Relaxed structures: Fm-3m PbS(110) on C2/m BaBiO3(10-1)

2 cells of PbS(110) on 1 of BaBiO3(10-1), with [001] along [010]; the film is strained by +3.2% and +3.0% in the plane and −2.5% along its normal. The learned potential PET-MAD placed the film on the substrate, for up to three pairs of terminations. DFT then relaxed up to 6 Å on each side of the interface, with the rest of the substrate held and the rest of the film rigid, and the same atoms of each slab alone.

The interface (16 Ba, 16 Bi, 48 O, 22 Pb and 22 S atoms), relaxed in r2SCAN+rVV10:
124
Lattice="6.1331 0 0 0 8.6556 0 0 0 60.48" pbc="T T F"
O 1.49 0.097 7.168
O 5.371 4.506 7.189
Bi 3.507 4.467 8.005
O 3.311 2.231 8.129
Ba 0.278 2.336 8.125
Ba 0.275 6.613 8.22
Bi 3.131 0.16 8.345
O 3.291 6.722 8.437
O 5.064 0.221 9.177
O 1.375 4.226 9.774
O 4.391 4.359 9.965
O 2.088 0.281 10.125
O 0.04 6.57 10.922
Bi 0.064 0.116 11.302
Ba 3.066 2.462 11.267
Bi 6.121 4.487 11.274
Ba 3.079 6.559 11.289
O 6.054 2.412 11.648
O 1.487 4.775 12.771
O 4.646 4.775 12.771
O 1.579 8.407 12.906
O 4.554 8.407 12.906
O 3.067 2.17 13.935
Ba 0 6.59 14.347
Bi 3.067 0.09 14.388
Ba 0 2.246 14.428
Bi 3.067 4.418 14.388
O 3.067 6.667 14.84
O 1.579 0.429 15.869
O 4.554 0.429 15.869
O 1.487 4.061 16.004
O 4.646 4.061 16.004
O 0 6.479 17.033
Ba 3.067 2.245 17.445
Bi 0 0.072 17.485
Bi 0 4.4 17.485
Ba 3.067 6.555 17.526
O 0 2.321 17.938
O 1.487 4.739 18.966
O 4.646 4.739 18.966
O 1.579 8.371 19.102
O 4.554 8.371 19.102
O 3.067 2.133 20.131
Ba 0 6.554 20.542
Bi 3.067 0.054 20.583
Ba 0 2.209 20.624
Bi 3.067 4.382 20.583
O 3.067 6.63 21.035
O 1.579 0.393 22.064
O 4.554 0.393 22.064
O 1.487 4.025 22.2
O 4.646 4.025 22.2
O 0 6.443 23.229
Ba 3.067 2.209 23.64
Bi 0 0.036 23.681
Bi 0 4.364 23.681
Ba 3.067 6.519 23.722
O 0 2.285 24.133
O 1.487 4.702 25.162
O 4.646 4.702 25.162
O 1.579 8.335 25.297
O 4.554 8.335 25.297
O 3.253 2.079 26.364
Ba 6.122 6.515 26.742
Bi 3.084 0.008 26.753
Ba 6.09 2.124 26.837
Bi 3.054 4.325 26.779
O 3.06 6.571 27.091
O 1.684 0.342 28.244
O 4.676 0.168 28.308
O 1.348 3.841 28.402
O 4.523 4.169 28.523
O 0.157 6.454 29.346
Ba 2.998 6.604 29.682
Ba 2.977 2.201 29.845
Bi 6.094 4.32 29.934
Bi 6.08 8.594 29.952
O 5.497 2.111 30.425
O 2.808 4.508 31.267
O 4.528 8.072 31.363
S 2.27 5.444 32.523
S 1.671 1.317 32.815
Pb 5.053 1.539 32.764
Pb 4.917 6.263 32.828
Pb 1.925 3.554 34.75
Pb 1.929 8.069 34.798
S 5.221 3.664 34.886
S 4.817 7.963 34.881
S 1.87 1.289 36.815
Pb 5.101 1.551 36.898
S 2.067 5.65 36.939
Pb 4.963 5.737 36.908
Pb 1.981 3.554 38.963
S 5.048 3.554 38.963
Pb 1.981 7.882 38.963
S 5.048 7.882 38.963
S 1.981 1.391 41.011
Pb 5.048 1.391 41.011
S 1.981 5.718 41.011
Pb 5.048 5.718 41.011
Pb 1.981 3.554 43.059
S 5.048 3.554 43.059
Pb 1.981 7.882 43.059
S 5.048 7.882 43.059
S 1.981 1.391 45.107
Pb 5.048 1.391 45.107
S 1.981 5.718 45.107
Pb 5.048 5.718 45.107
Pb 1.981 3.554 47.155
S 5.048 3.554 47.155
Pb 1.981 7.882 47.155
S 5.048 7.882 47.155
S 2.177 1.393 49.11
Pb 4.898 1.387 49.138
S 2.177 5.72 49.11
Pb 4.898 5.714 49.138
Pb 1.884 3.56 51.393
Pb 1.884 7.888 51.393
S 4.874 3.555 51.48
S 4.874 7.883 51.48
S 1.664 1.4 53.17
S 1.664 5.728 53.17
Pb 5.152 1.39 53.257
Pb 5.152 5.717 53.257

The strained slab of Fm-3m PbS(110) alone (22 Pb and 22 S atoms), relaxed in r2SCAN+rVV10:
44
Lattice="6.1331 0 0 0 8.6556 0 0 0 33.6" pbc="T T F"
Pb 5.178 1.384 6.604
Pb 4.675 5.716 6.61
S 1.691 1.388 6.683
S 2.041 5.718 6.661
S 4.894 3.54 8.393
S 4.893 7.888 8.393
Pb 1.888 3.558 8.459
Pb 1.887 7.875 8.457
S 2.172 1.385 10.738
Pb 4.888 1.384 10.711
S 2.194 5.712 10.747
Pb 4.912 5.708 10.724
Pb 1.982 3.549 12.701
S 5.049 3.549 12.701
Pb 1.982 7.877 12.701
S 5.049 7.877 12.701
S 1.982 1.385 14.749
Pb 5.049 1.385 14.749
S 1.982 5.713 14.749
Pb 5.049 5.713 14.749
Pb 1.982 3.549 16.798
S 5.049 3.549 16.798
Pb 1.982 7.877 16.798
S 5.049 7.877 16.798
S 1.982 1.385 18.846
Pb 5.049 1.385 18.846
S 1.982 5.713 18.846
Pb 5.049 5.713 18.846
Pb 1.982 3.549 20.894
S 5.049 3.549 20.894
Pb 1.982 7.877 20.894
S 5.049 7.877 20.894
S 2.179 1.387 22.848
S 2.179 5.715 22.848
Pb 4.899 1.381 22.876
Pb 4.899 5.709 22.876
Pb 1.886 3.555 25.131
Pb 1.886 7.883 25.131
S 4.875 3.55 25.218
S 4.875 7.878 25.218
S 1.666 1.395 26.909
S 1.666 5.723 26.909
Pb 5.153 1.385 26.996
Pb 5.153 5.712 26.996

The interface (16 Ba, 16 Bi, 48 O, 22 Pb and 22 S atoms), relaxed in r2SCAN+rVV10:
124
Lattice="6.1331 0 0 0 8.6556 0 0 0 60.48" pbc="T T F"
O 1.368 4.57 7.106
O 4.737 4.576 7.099
Bi 3.058 0.149 8.203
Ba 6.117 2.633 8.192
Bi 3.056 4.475 8.182
O 3.075 2.362 8.286
Ba 6.12 6.391 8.252
O 3.054 6.538 8.694
O 1.523 0.304 9.582
O 4.564 0.287 9.618
O 1.545 4.189 9.911
O 4.594 4.196 9.911
O 0.002 6.518 10.922
Ba 3.062 2.281 11.188
Bi 6.129 0.086 11.283
Ba 3.065 6.551 11.334
Bi 0 4.454 11.352
O 6.13 2.384 11.691
O 1.487 4.775 12.799
O 4.646 4.775 12.799
O 1.579 8.407 12.934
O 4.554 8.407 12.934
O 3.067 2.17 13.963
Bi 3.067 0.09 14.415
Bi 3.067 4.418 14.415
Ba 0 6.59 14.374
Ba 0 2.246 14.456
O 3.067 6.667 14.867
O 1.579 0.429 15.896
O 4.554 0.429 15.896
O 1.487 4.061 16.032
O 4.646 4.061 16.032
O 0 6.479 17.061
Bi 0 0.072 17.513
Ba 3.067 2.245 17.472
Bi 0 4.4 17.513
Ba 3.067 6.555 17.554
O 0 2.321 17.965
O 1.487 4.739 18.994
O 4.646 4.739 18.994
O 1.579 8.371 19.13
O 4.554 8.371 19.13
O 3.067 2.133 20.159
Bi 3.067 0.054 20.611
Bi 3.067 4.382 20.611
Ba 0 6.554 20.57
Ba 0 2.209 20.651
O 3.067 6.63 21.063
O 1.579 0.393 22.092
O 4.554 0.393 22.092
O 1.487 4.025 22.227
O 4.646 4.025 22.227
O 0 6.443 23.256
Bi 0 0.036 23.709
Ba 3.067 2.209 23.668
Bi 0 4.364 23.709
Ba 3.067 6.519 23.749
O 0 2.285 24.161
O 1.487 4.702 25.19
O 4.646 4.702 25.19
O 1.579 8.335 25.325
O 4.554 8.335 25.325
O 3.241 2.108 26.386
Bi 3.061 0.017 26.778
Ba 6.08 2.11 26.798
Bi 3.033 4.375 26.815
Ba 0.018 6.541 26.819
O 2.975 6.578 27.189
O 1.567 0.399 28.173
O 4.5 0.188 28.346
O 1.293 3.806 28.389
O 4.446 4.336 28.788
O 0.34 6.493 29.455
Ba 3.033 2.157 29.745
Ba 3.092 6.718 29.879
Bi 0.009 8.641 29.943
Bi 0.018 4.337 30.001
O 5.473 2.181 30.688
O 2.018 0.122 31.218
O 4.95 8.008 31.643
S 2.029 1.046 32.599
Pb 5.207 1.387 32.887
S 2.665 5.62 32.866
Pb 5.454 6.112 32.902
Pb 2.49 3.653 34.843
Pb 2.436 7.777 34.862
S 5.843 3.608 34.969
S 5.693 7.739 35.006
S 2.639 5.529 36.884
S 2.463 1.266 37.009
Pb 5.741 1.442 36.981
Pb 5.619 5.608 36.987
Pb 2.594 3.449 39.042
S 5.66 3.449 39.042
Pb 2.594 7.777 39.042
S 5.66 7.777 39.042
S 2.594 1.285 41.09
Pb 5.66 1.285 41.09
S 2.594 5.613 41.09
Pb 5.66 5.613 41.09
Pb 2.594 3.449 43.138
S 5.66 3.449 43.138
Pb 2.594 7.777 43.138
S 5.66 7.777 43.138
S 2.594 1.285 45.186
Pb 5.66 1.285 45.186
S 2.594 5.613 45.186
Pb 5.66 5.613 45.186
Pb 2.594 3.449 47.235
S 5.66 3.449 47.235
Pb 2.594 7.777 47.235
S 5.66 7.777 47.235
S 2.789 1.287 49.189
Pb 5.51 1.281 49.217
S 2.789 5.615 49.189
Pb 5.51 5.609 49.217
Pb 2.497 3.455 51.472
Pb 2.497 7.783 51.472
S 5.486 3.45 51.559
S 5.486 7.778 51.559
S 2.277 1.295 53.249
S 2.277 5.623 53.249
Pb 5.764 1.284 53.337
Pb 5.764 5.612 53.337
